Relaxed surfaces of PtPdSe2Sb2 (Pca21)

Miller indices refer to the conventional cell with roughly a = 6.3 Å, b = 12.8 Å, c = 6.4 Å. A slab's termination, or an adsorbate's site, needn't be the most stable one. Unless it was free, the lattice is the bulk crystal's, which may come from another functional.

A (010) slab (4 Pd, 4 Pt, 8 Sb and 8 Se atoms), relaxed in r2SCAN:
24
Lattice="6.372 0 0 0 6.4159 0 0 0 25.4521" pbc="T T F"
Se 2.24 4.066 7.184
Se 5.426 5.558 7.184
Pt 6.283 3.285 7.99
Pt 3.097 6.338 7.99
Sb 0.675 0.781 8.47
Sb 3.861 2.427 8.47
Se 0.897 4.036 10.388
Se 4.083 5.587 10.388
Pd 3.284 3.215 11.101
Pd 0.098 6.409 11.101
Sb 2.546 0.743 11.847
Sb 5.732 2.465 11.847
Sb 2.546 3.951 13.605
Sb 5.732 5.673 13.605
Pd 3.284 0.007 14.351
Pd 0.098 3.201 14.351
Se 0.897 0.829 15.064
Se 4.083 2.379 15.064
Sb 0.675 3.989 16.982
Sb 3.861 5.635 16.982
Pt 6.283 0.077 17.462
Pt 3.097 3.13 17.462
Se 2.24 0.858 18.268
Se 5.426 2.35 18.268

A (010) slab with H added as an adsorbate (1 H, 4 Pd, 4 Pt, 8 Sb and 8 Se atoms), relaxed in r2SCAN with the first 12 atoms held:
25
Lattice="6.372 0 0 0 6.4159 0 0 0 25.4521" pbc="T T F"
Se 2.24 4.066 5.934
Se 5.426 5.558 5.934
Pt 6.283 3.285 6.74
Pt 3.097 6.338 6.74
Sb 0.675 0.781 7.22
Sb 3.861 2.427 7.22
Se 0.897 4.036 9.138
Se 4.083 5.587 9.138
Pd 3.284 3.215 9.851
Pd 0.098 6.409 9.851
Sb 2.546 0.743 10.597
Sb 5.732 2.465 10.597
Sb 2.487 3.984 12.327
Sb 5.692 5.673 12.333
Pd 3.248 0.017 13.118
Pd 0.063 3.218 13.122
Se 0.85 0.829 13.792
Se 3.993 2.434 13.86
Sb 0.709 3.967 15.691
Sb 3.931 5.662 15.68
Pt 6.362 0.039 16.232
Pt 3.19 3.144 16.248
Se 2.306 0.773 17.056
Se 5.54 2.318 17.059
H 2.834 3.649 17.679

A (010) slab with O2H added as an adsorbate (1 H, 2 O, 4 Pd, 4 Pt, 8 Sb and 8 Se atoms), relaxed in r2SCAN with the first 12 atoms held:
27
Lattice="6.372 0 0 0 6.4159 0 0 0 25.4521" pbc="T T F"
Se 2.24 4.066 5.934
Se 5.426 5.558 5.934
Pt 6.283 3.285 6.74
Pt 3.097 6.338 6.74
Sb 0.675 0.781 7.22
Sb 3.861 2.427 7.22
Se 0.897 4.036 9.138
Se 4.083 5.587 9.138
Pd 3.284 3.215 9.851
Pd 0.098 6.409 9.851
Sb 2.546 0.743 10.597
Sb 5.732 2.465 10.597
Sb 2.504 3.947 12.329
Sb 5.665 5.634 12.324
Pd 0.06 3.186 13.111
Pd 3.251 6.403 13.122
Se 4.038 2.373 13.779
Se 0.795 0.751 13.891
Sb 0.775 3.963 15.636
Sb 3.95 5.681 15.679
Pt 0.098 0.068 16.206
Pt 3.207 3.203 16.195
Se 2.408 0.937 17.022
Se 5.517 2.498 17.039
O 6.26 5.951 18.155
O 4.934 5.563 18.489
H 5.027 4.6 18.601

A (010) slab with O2H added as an adsorbate (1 H, 2 O, 4 Pd, 4 Pt, 8 Sb and 8 Se atoms), relaxed in r2SCAN with the first 12 atoms held:
27
Lattice="6.372 0 0 0 6.4159 0 0 0 25.4521" pbc="T T F"
Se 2.24 4.066 5.934
Se 5.426 5.558 5.934
Pt 6.283 3.285 6.74
Pt 3.097 6.338 6.74
Sb 0.675 0.781 7.22
Sb 3.861 2.427 7.22
Se 0.897 4.036 9.138
Se 4.083 5.587 9.138
Pd 3.284 3.215 9.851
Pd 0.098 6.409 9.851
Sb 2.546 0.743 10.597
Sb 5.732 2.465 10.597
Sb 2.639 3.94 12.394
Sb 5.784 5.633 12.395
Pd 3.352 0.033 13.011
Pd 0.196 3.146 13.116
Se 1.004 0.751 13.817
Se 4.18 2.319 13.827
Sb 0.871 3.858 15.734
Pt 3.276 2.939 16.293
Pt 0.106 6.339 16.284
Sb 4.164 5.325 16.73
Se 2.341 0.775 17.119
Se 5.626 2.204 17.064
O 4.286 4.972 18.709
O 4.793 6.166 19.359
H 3.983 0.08 19.774
